Relaxed surfaces of Nb4GaC2 (P63/mmc)

Miller indices refer to the conventional cell with roughly a = 3.1 Å, c = 23.5 Å. A slab's termination, or an adsorbate's site, needn't be the most stable one. Unless it was free, the lattice is the bulk crystal's, which may come from another functional.

A (0001) slab (4 C, 2 Ga and 8 Nb atoms), relaxed in r2SCAN:
14
Lattice="3.1376 0 0 -1.5688 2.7173 0 0 0 35.8018" pbc="T T F"
Nb 0 1.812 7.455
C 1.569 0.906 8.598
Nb 0 0 9.839
Ga 0 1.812 12.018
Nb 0 0 14.18
C 1.569 0.906 15.397
Nb 0 1.812 16.62
Nb 1.569 0.906 19.182
C 0 1.812 20.405
Nb 0 0 21.622
Ga 1.569 0.906 23.783
Nb 0 0 25.963
C 0 1.812 27.204
Nb 1.569 0.906 28.347

A (10-10) slab (16 C, 8 Ga and 32 Nb atoms), relaxed in r2SCAN with the first 24 atoms held:
56
Lattice="3.1376 0 0 0 23.5923 0 0 0 27.4606" pbc="T T F"
Nb 1.569 1.285 11.919
Ga 1.569 5.898 11.919
Nb 1.569 10.511 11.919
C 1.569 14.301 11.919
C 1.569 21.087 11.919
C 0 2.505 12.825
C 0 9.291 12.825
Nb 0 13.081 12.825
Ga 0 17.694 12.825
Nb 0 22.307 12.825
Nb 1.569 3.724 13.73
Nb 1.569 8.072 13.73
Nb 1.569 15.52 13.73
Nb 1.569 19.869 13.73
Nb 0 1.285 14.636
Ga 0 5.898 14.636
Nb 0 10.511 14.636
C 0 14.301 14.636
C 0 21.087 14.636
C 1.569 2.505 15.542
C 1.569 9.291 15.542
Nb 1.569 13.081 15.542
Ga 1.569 17.694 15.542
Nb 1.569 22.307 15.542
Ga 0 17.694 7.429
Nb 1.569 15.654 8.464
Nb 1.569 19.735 8.464
C 0 14.323 9.058
C 0 21.065 9.058
Nb 0 1.211 9.517
Nb 0 10.585 9.517
C 1.569 2.582 10.035
C 1.569 9.214 10.035
Nb 1.569 13.187 10.029
Nb 1.569 22.202 10.029
Ga 1.569 17.694 10.237
Nb 0 3.698 11.044
Nb 0 8.098 11.044
Nb 0 15.529 11.049
Nb 0 19.86 11.049
Nb 0 3.733 16.412
Nb 0 8.063 16.412
Nb 0 15.494 16.417
Nb 0 19.895 16.417
Ga 1.569 5.898 17.223
Nb 1.569 1.39 17.432
Nb 1.569 10.406 17.432
C 1.569 14.378 17.426
C 1.569 21.01 17.426
Nb 0 13.007 17.944
Nb 0 22.381 17.944
C 0 2.527 18.402
C 0 9.269 18.402
Nb 1.569 3.857 18.997
Nb 1.569 7.939 18.997
Ga 0 5.898 20.032

A (10-11) slab (16 C, 8 Ga and 32 Nb atoms), relaxed in r2SCAN with the first 28 atoms held:
56
Lattice="3.1376 0 0 1.5688 23.7483 0 0 0 28.7271" pbc="T T F"
C 3.138 8.401 11.827
Nb 1.569 2.767 12.09
Nb 3.138 12.166 12.261
C 1.569 20.223 12.277
Nb 1.569 7.087 12.588
Nb 3.138 0.24 12.711
Ga 3.138 16.749 12.789
Ga 3.138 4.823 13.239
Nb 3.138 21.331 13.317
Nb 1.569 14.485 13.44
C 1.569 1.349 13.75
Nb 3.138 9.406 13.767
Nb 1.569 18.805 13.937
C 3.138 13.171 14.2
C 1.569 8.09 14.527
Nb 3.138 2.456 14.79
Nb 1.569 11.855 14.96
C 3.138 19.912 14.977
Nb 3.138 6.776 15.287
Nb 3.138 23.678 15.41
Ga 1.569 16.438 15.488
Ga 1.569 4.512 15.938
Nb 1.569 21.021 16.016
Nb 3.138 14.174 16.139
C 3.138 1.038 16.45
Nb 1.569 9.095 16.466
Nb 3.138 18.494 16.637
C 1.569 12.86 16.9
Ga 3.138 17.264 7.554
Nb 1.569 15.044 8.258
C 3.138 13.644 8.708
Nb 1.569 19.282 8.706
C 3.138 20.546 9.431
Nb 1.569 12.492 9.633
Ga 1.569 17.012 10.18
Nb 1.569 0.447 10.313
Nb 1.569 21.549 10.532
Nb 3.138 14.772 10.764
C 3.138 1.753 10.981
Nb 1.569 9.78 11.279
Nb 3.138 19.091 11.262
C 1.569 13.483 11.533
C 3.138 7.778 17.194
Nb 3.138 11.481 17.448
Nb 1.569 2.17 17.465
C 1.569 19.508 17.746
Nb 1.569 6.489 17.964
Nb 1.569 23.46 18.195
Nb 3.138 20.814 18.414
Ga 3.138 4.249 18.547
Nb 3.138 8.769 19.094
C 1.569 0.715 19.296
Nb 3.138 1.979 20.021
C 1.569 7.617 20.019
Nb 3.138 6.217 20.469
Ga 1.569 3.997 21.173

A (20-21) slab (32 C, 16 Ga and 64 Nb atoms), relaxed in r2SCAN with the first 64 atoms held:
112
Lattice="3.1376 0 0 1.5688 47.2628 0 0 0 29.4742" pbc="T T F"
C 1.569 13.913 11.716
Nb 1.569 45.563 11.724
Nb 3.138 31.3 11.81
C 3.138 2.085 11.942
C 1.569 20.688 12.106
Nb 3.138 38.735 12.238
C 3.138 8.859 12.332
Nb 1.569 24.472 12.324
Nb 3.138 43.077 12.488
Nb 3.138 12.643 12.55
Ga 1.569 29.077 12.59
Ga 3.138 17.248 12.816
Nb 1.569 3.249 12.917
Nb 1.569 33.682 12.855
Nb 3.138 21.854 13.081
C 1.569 37.467 13.073
Nb 1.569 7.59 13.167
C 3.138 25.638 13.299
C 1.569 44.241 13.463
Nb 1.569 15.026 13.595
Nb 3.138 0.762 13.681
C 3.138 32.412 13.689
Nb 1.569 19.367 13.845
Ga 3.138 5.368 13.946
Nb 3.138 36.196 13.907
Nb 3.138 9.973 14.211
Ga 3.138 40.802 14.172
Nb 1.569 26.802 14.273
C 3.138 13.757 14.429
Nb 3.138 45.407 14.437
Nb 1.569 31.144 14.523
C 1.569 1.928 14.655
C 3.138 20.531 14.819
C 1.569 8.703 15.045
Nb 3.138 24.316 15.037
Nb 1.569 38.579 14.951
Nb 1.569 42.92 15.201
Nb 1.569 12.487 15.263
Ga 3.138 28.921 15.302
Ga 1.569 17.092 15.528
Nb 3.138 3.093 15.629
Nb 3.138 33.526 15.567
Nb 1.569 21.697 15.794
C 3.138 37.31 15.785
Nb 3.138 7.434 15.879
C 1.569 25.482 16.011
C 3.138 44.085 16.176
Nb 3.138 14.869 16.308
Nb 1.569 0.606 16.393
C 1.569 32.256 16.402
Nb 3.138 19.211 16.558
Nb 1.569 36.04 16.62
Ga 1.569 5.211 16.659
Nb 1.569 9.817 16.924
Ga 1.569 40.645 16.885
Nb 3.138 26.646 16.986
C 1.569 13.601 17.142
Nb 1.569 45.251 17.15
Nb 3.138 30.987 17.236
C 3.138 1.772 17.368
C 1.569 20.375 17.532
Nb 1.569 24.159 17.75
Nb 3.138 38.423 17.664
C 3.138 8.546 17.758
Ga 3.138 17.468 7.542
Nb 1.569 15.297 8.379
Nb 1.569 19.539 8.588
C 3.138 13.924 8.906
Ga 3.138 41.158 8.88
C 3.138 20.84 9.243
Nb 1.569 38.986 9.691
Nb 1.569 12.819 9.889
Nb 3.138 24.536 9.926
Nb 1.569 43.21 9.96
Ga 1.569 17.364 10.193
C 3.138 37.619 10.197
Nb 1.569 21.906 10.283
Nb 3.138 33.881 10.45
C 1.569 25.877 10.519
C 3.138 44.495 10.644
Nb 3.138 15.16 10.898
C 1.569 32.485 10.888
Nb 1.569 36.445 11.122
Nb 3.138 19.5 11.157
Nb 1.569 0.822 11.253
Ga 1.569 40.966 11.546
Nb 3.138 26.932 11.589
Nb 1.569 10.209 11.708
Nb 3.138 12.251 17.766
Ga 1.569 28.756 17.928
Nb 3.138 42.791 17.885
Nb 3.138 21.637 18.221
Nb 1.569 2.959 18.317
Nb 1.569 33.277 18.353
Nb 1.569 7.299 18.576
C 1.569 37.237 18.586
C 3.138 25.227 18.83
Nb 3.138 35.841 19.024
C 1.569 43.845 18.955
Nb 3.138 0.554 19.192
Ga 3.138 5.095 19.281
C 3.138 32.104 19.277
Nb 1.569 26.513 19.514
Nb 3.138 45.187 19.548
Nb 3.138 9.64 19.586
Nb 1.569 30.736 19.783
C 1.569 1.62 20.232
C 1.569 8.536 20.568
Ga 3.138 28.564 20.594
Nb 3.138 2.921 20.886
Nb 3.138 7.163 21.096
Ga 1.569 4.992 21.932
